Relaxed point defects in Zr5Ir3 (P6122)

Each is one defect in a periodic cell, named by the atoms that it adds and removes. Nearby atoms may have rearranged, and its site needn't be the most stable one. Unless it was free, the lattice is the bulk crystal's, which may come from another functional.

One Zr vacancy (Ir54Zr89), relaxed in r2SCAN:
143
Lattice="-11.919 -6.8815 0 11.919 -6.8815 0 0 0 17.1516" pbc="T T T"
Ir -7.004 -6.891 0.005
Ir 0.922 -6.899 0.045
Zr -1.929 -6.892 0.065
Zr -0.877 -1.637 0.128
Zr -4.837 -8.525 0.152
Zr 3.082 -8.515 0.172
Ir 1.704 -11.04 0.404
Ir -2.258 -4.15 0.36
Ir 5.717 -4.182 0.418
Zr -3.453 -11.179 1.447
Zr 7.788 -9.258 1.422
Zr -7.442 -4.314 1.427
Zr 0.494 -4.341 1.419
Zr 3.857 -2.383 1.438
Zr -0.05 -9.223 1.74
Ir 7.178 -6.739 2.44
Ir -8.687 -6.759 2.464
Ir -0.753 -6.727 2.535
Zr -5.8 -6.838 2.745
Zr 10.057 -6.835 2.734
Zr 1.012 -12.112 2.84
Zr -2.956 -5.163 2.836
Ir -1.522 -2.643 2.843
Ir -5.479 -9.519 2.872
Ir 2.501 -9.545 2.851
Zr 2.019 -6.867 2.872
Zr 4.94 -5.178 2.865
Zr -2.93 -8.501 3.039
Zr 4.944 -8.461 2.979
Zr 0.987 -1.604 2.976
Ir -1.486 -10.972 3.324
Ir -5.452 -4.04 3.254
Ir 2.493 -4.025 3.271
Zr -7.937 -8.606 4.3
Zr 7.937 -8.606 4.276
Zr -7.919 -4.784 4.295
Zr 7.919 -4.784 4.281
Zr 0 -4.623 4.288
Ir 1.486 -10.972 5.252
Ir -2.493 -4.025 5.305
Ir 5.452 -4.04 5.322
Zr 2.93 -8.501 5.537
Zr -4.944 -8.461 5.597
Zr -0.987 -1.604 5.6
Zr -1.012 -12.112 5.736
Ir -2.501 -9.545 5.724
Ir 5.479 -9.519 5.704
Zr -2.019 -6.867 5.704
Zr -4.94 -5.178 5.711
Zr 2.956 -5.163 5.74
Ir 1.522 -2.643 5.733
Zr -10.057 -6.835 5.842
Zr 5.8 -6.838 5.831
Ir 0.753 -6.727 6.04
Ir 8.687 -6.759 6.112
Ir -7.178 -6.739 6.135
Zr 0.05 -9.223 6.836
Zr 3.453 -11.179 7.129
Zr 7.442 -4.314 7.148
Zr -3.857 -2.383 7.137
Zr -7.788 -9.258 7.154
Zr -0.494 -4.341 7.157
Ir -1.704 -11.04 8.172
Ir -5.717 -4.182 8.158
Ir 2.258 -4.15 8.216
Zr -3.082 -8.515 8.403
Zr 4.837 -8.525 8.424
Zr 0.877 -1.637 8.448
Ir -0.922 -6.899 8.531
Zr 1.929 -6.892 8.511
Ir -8.884 -6.876 8.578
Zr -5.964 -6.885 8.589
Ir 7.004 -6.891 8.571
Zr 9.91 -6.885 8.58
Zr 0.868 -12.096 8.662
Zr -3.083 -5.258 8.679
Zr 4.856 -5.248 8.716
Ir 2.236 -9.587 8.903
Ir -5.689 -9.594 8.986
Ir -1.737 -2.724 8.971
Zr -0.449 -9.427 9.917
Zr -3.809 -11.375 10.002
Zr 4.104 -11.381 9.993
Zr 0.138 -4.499 10.008
Zr -4.49 -2.595 9.996
Zr 3.48 -2.571 10.012
Ir -7.191 -7.019 11.043
Ir 0.746 -7.015 11.016
Ir 8.698 -7.021 11.031
Zr -10.064 -6.92 11.297
Zr -2.113 -6.941 11.3
Zr 5.838 -6.938 11.307
Ir 1.514 -11.107 11.413
Zr -4.961 -8.612 11.443
Zr 2.959 -8.605 11.399
Ir 5.497 -4.251 11.442
Ir -2.457 -4.249 11.431
Zr -1.004 -1.72 11.434
Zr -0.969 -12.147 11.549
Zr -4.951 -5.296 11.562
Zr 2.994 -5.297 11.553
Ir -2.472 -9.723 11.839
Ir 5.446 -9.737 11.828
Ir 1.484 -2.845 11.837
Zr -7.946 -9.017 12.87
Zr 0 -9.007 12.864
Zr 7.946 -9.017 12.857
Zr -7.954 -5.158 12.861
Zr 0 -5.164 12.864
Zr 7.954 -5.158 12.866
Ir -5.446 -9.737 13.899
Ir 2.472 -9.723 13.889
Ir -1.484 -2.845 13.891
Zr 0.969 -12.147 14.179
Zr -2.994 -5.297 14.175
Zr 4.951 -5.296 14.166
Ir -1.514 -11.107 14.314
Zr -2.959 -8.605 14.329
Zr 4.961 -8.612 14.284
Ir -5.497 -4.251 14.286
Ir 2.457 -4.249 14.297
Zr 1.004 -1.72 14.294
Zr -5.838 -6.938 14.421
Zr 2.113 -6.941 14.427
Zr 10.064 -6.92 14.431
Ir -8.698 -7.021 14.697
Ir -0.746 -7.015 14.712
Ir 7.191 -7.019 14.684
Zr -4.104 -11.381 15.735
Zr 3.809 -11.375 15.726
Zr -0.138 -4.499 15.719
Zr -3.48 -2.571 15.716
Zr 4.49 -2.595 15.731
Zr 0.449 -9.427 15.81
Ir 5.689 -9.594 16.741
Ir -2.236 -9.587 16.824
Ir 1.737 -2.724 16.756
Zr 3.083 -5.258 17.048
Zr -4.856 -5.248 17.011
Zr -0.868 -12.096 17.066
Zr -9.91 -6.885 17.148
Zr 5.964 -6.885 17.138
Ir 8.884 -6.876 17.149

One Ir vacancy (Ir53Zr90), relaxed in r2SCAN:
143
Lattice="-11.919 -6.8815 0 11.919 -6.8815 0 0 0 17.1516" pbc="T T T"
Ir -7.012 -6.894 0.008
Zr -1.962 -6.895 0.009
Ir 0.931 -6.9 0.018
Zr 5.98 -6.885 0.002
Zr -4.844 -8.539 0.139
Zr 3.102 -8.526 0.127
Zr -0.87 -1.67 0.096
Ir 1.718 -11.084 0.436
Ir -2.246 -4.175 0.393
Ir 5.731 -4.175 0.433
Zr -3.45 -11.215 1.417
Zr 4.465 -11.18 1.433
Zr -0.032 -9.196 1.398
Zr 0.503 -4.328 1.424
Zr -4.131 -2.39 1.424
Zr 3.843 -2.37 1.436
Ir 7.206 -6.72 2.448
Ir -0.774 -6.788 2.5
Ir -8.737 -6.713 2.451
Zr 10.039 -6.906 2.667
Zr -5.842 -6.824 2.735
Zr 2.106 -6.843 2.768
Zr 0.979 -12.059 2.868
Ir -5.475 -9.502 2.877
Ir 2.385 -9.542 2.88
Zr -2.98 -5.169 2.85
Zr 4.981 -5.151 2.871
Ir -1.525 -2.631 2.853
Zr -3.009 -8.474 2.971
Zr 4.944 -8.471 2.992
Zr 0.98 -1.594 2.972
Ir -5.461 -4.019 3.261
Ir 2.489 -4.029 3.26
Zr -7.959 -8.58 4.292
Zr -0.04 -8.634 4.335
Zr 7.936 -8.586 4.281
Zr -7.962 -4.747 4.291
Zr -0.007 -4.741 4.285
Zr 7.952 -4.68 4.284
Ir 1.462 -10.903 5.345
Ir -2.493 -4.012 5.298
Ir 5.461 -4.008 5.314
Zr 2.988 -8.459 5.604
Zr -4.968 -8.437 5.594
Zr -0.983 -1.54 5.576
Zr -1.018 -11.94 5.686
Ir 5.494 -9.497 5.709
Zr -4.983 -5.128 5.722
Zr 2.966 -5.137 5.719
Ir 1.505 -2.615 5.714
Ir -2.474 -9.496 5.794
Zr -10.084 -6.792 5.843
Zr -2.122 -6.801 5.833
Zr 5.841 -6.809 5.836
Ir -7.202 -6.727 6.116
Ir 0.749 -6.747 6.097
Ir 8.721 -6.69 6.07
Zr -4.484 -11.16 7.146
Zr -7.821 -9.241 7.147
Zr -0.51 -4.275 7.135
Zr -3.832 -2.353 7.136
Zr 3.491 -11.169 7.155
Zr 0.157 -9.248 7.169
Ir -1.735 -11.037 8.172
Ir -5.701 -4.152 8.177
Ir 2.231 -4.157 8.171
Zr 4.859 -8.505 8.448
Zr 0.876 -1.631 8.448
Zr -3.105 -8.496 8.478
Ir -8.886 -6.877 8.572
Zr -5.978 -6.869 8.574
Ir -0.936 -6.866 8.569
Zr 1.979 -6.864 8.571
Ir 7.021 -6.87 8.552
Zr 9.917 -6.857 8.553
Zr 0.876 -12.111 8.693
Zr -3.09 -5.227 8.696
Zr 4.857 -5.23 8.699
Ir -5.715 -9.585 8.99
Ir 2.246 -9.586 8.982
Ir -1.737 -2.698 8.97
Zr -3.835 -11.379 10.01
Zr 4.104 -11.388 10.008
Zr -0.517 -9.463 10.012
Zr 7.445 -9.458 9.999
Zr 0.124 -4.509 10.002
Zr 3.464 -2.584 10.008
Ir -7.191 -7.033 11.026
Ir 0.756 -7.028 11.022
Ir 8.703 -7.028 11.019
Zr -10.055 -6.937 11.301
Zr -2.115 -6.933 11.316
Zr 5.835 -6.935 11.304
Ir 1.521 -11.133 11.432
Zr -4.969 -8.606 11.444
Zr 2.977 -8.605 11.433
Ir 5.494 -4.251 11.438
Ir -2.453 -4.247 11.428
Zr -0.995 -1.727 11.426
Zr -0.979 -12.181 11.547
Zr -4.951 -5.294 11.555
Zr 2.996 -5.299 11.559
Ir 5.457 -9.74 11.836
Ir 1.485 -2.865 11.836
Ir -2.493 -9.739 11.853
Zr -7.94 -9.024 12.868
Zr 0.004 -9.013 12.862
Zr 7.947 -9.02 12.856
Zr -7.935 -5.183 12.864
Zr 0.007 -5.175 12.862
Zr 7.947 -5.179 12.866
Ir -5.447 -9.745 13.898
Ir 2.496 -9.748 13.884
Ir -1.481 -2.863 13.882
Zr 0.987 -12.188 14.144
Zr -2.992 -5.305 14.168
Zr 4.956 -5.305 14.169
Ir -1.517 -11.134 14.298
Zr -2.959 -8.621 14.312
Zr 4.974 -8.618 14.291
Ir -5.491 -4.261 14.292
Ir 2.458 -4.257 14.298
Zr 1.007 -1.738 14.289
Zr -5.825 -6.951 14.424
Zr 10.066 -6.952 14.393
Zr 2.118 -6.942 14.426
Ir -8.692 -7.036 14.695
Ir -0.743 -7.03 14.697
Ir 7.192 -7.036 14.697
Zr 3.829 -11.396 15.724
Zr 0.517 -9.484 15.713
Zr -0.134 -4.515 15.72
Zr 7.825 -4.524 15.727
Zr -3.475 -2.593 15.715
Zr 4.49 -2.601 15.732
Ir -2.214 -9.627 16.819
Ir 5.701 -9.604 16.75
Ir 1.738 -2.728 16.754
Zr -0.866 -12.148 16.967
Zr -4.859 -5.254 17.021
Zr 3.099 -5.247 17.042
Zr -9.926 -6.896 17.143
Ir 8.89 -6.903 17.136
